Relaxed structures: F-43m BeS(110) on P3221 SiO2(01-11)

4 cells of BeS(110) on 2 of SiO2(01-11), with [001] along [2-1-10]; the film is strained by +0.2% and −0.6% in the plane and +0.2% along its normal. The learned potential PET-MAD placed the film on the substrate, for up to three pairs of terminations. DFT then relaxed up to 6 Å on each side of the interface, with the rest of the substrate held and the rest of the film rigid, and the same atoms of each slab alone.

The strained slab of F-43m BeS(110) alone (44 Be and 44 S atoms), relaxed in r2SCAN+rVV10:
88
Lattice="4.874 0 0 0 13.6808 0 0 0 30.72" pbc="T T F"
S 4.74 3.139 6.674
S 4.74 6.559 6.674
S 4.74 9.98 6.674
S 4.74 13.4 6.674
Be 0.819 1.429 7.145
Be 0.818 4.849 7.145
Be 0.818 8.269 7.145
Be 0.818 11.69 7.145
Be 3.58 3.139 8.419
Be 3.58 6.56 8.419
Be 3.58 9.98 8.419
Be 3.58 13.4 8.419
S 2.358 1.429 8.483
S 2.358 4.85 8.483
S 2.358 8.27 8.483
S 2.358 11.69 8.483
Be 1.136 1.43 10.215
S 4.783 3.139 10.19
Be 1.136 4.849 10.215
S 4.783 6.559 10.19
Be 1.136 8.27 10.215
S 4.783 9.98 10.19
Be 1.136 11.69 10.215
S 4.783 13.4 10.19
S 2.356 1.43 11.915
Be 3.579 3.139 11.915
S 2.356 4.851 11.915
Be 3.579 6.559 11.915
S 2.356 8.271 11.915
Be 3.579 9.979 11.915
S 2.356 11.691 11.915
Be 3.579 13.4 11.915
Be 1.143 1.429 13.637
S 4.793 3.14 13.638
Be 1.143 4.849 13.637
S 4.793 6.561 13.638
Be 1.143 8.269 13.637
S 4.793 9.981 13.638
Be 1.143 11.69 13.637
S 4.793 13.401 13.638
S 2.356 1.43 15.36
Be 3.579 3.139 15.36
S 2.356 4.851 15.36
Be 3.579 6.559 15.36
S 2.356 8.271 15.36
Be 3.579 9.979 15.36
S 2.356 11.691 15.36
Be 3.579 13.4 15.36
Be 1.143 1.429 17.083
S 4.793 3.14 17.083
Be 1.143 4.849 17.083
S 4.793 6.561 17.083
Be 1.143 8.269 17.083
S 4.793 9.981 17.083
Be 1.143 11.69 17.083
S 4.793 13.401 17.083
S 2.356 1.43 18.805
Be 3.579 3.139 18.805
S 2.356 4.851 18.805
Be 3.579 6.559 18.805
S 2.356 8.271 18.805
Be 3.579 9.979 18.805
S 2.356 11.691 18.805
Be 3.579 13.4 18.805
Be 1.136 1.429 20.499
S 4.786 3.139 20.53
Be 1.136 4.849 20.499
S 4.786 6.559 20.53
Be 1.136 8.269 20.499
S 4.786 9.979 20.53
Be 1.136 11.689 20.499
S 4.786 13.4 20.53
S 2.358 1.429 22.228
S 2.358 4.849 22.228
S 2.358 8.269 22.228
S 2.358 11.689 22.228
Be 3.577 3.138 22.285
Be 3.577 6.558 22.285
Be 3.577 9.979 22.285
Be 3.577 13.399 22.285
Be 0.798 1.427 23.545
Be 0.798 4.847 23.545
Be 0.798 8.268 23.545
Be 0.798 11.688 23.545
S 4.73 3.137 24.037
S 4.73 6.557 24.037
S 4.73 9.977 24.037
S 4.73 13.397 24.037
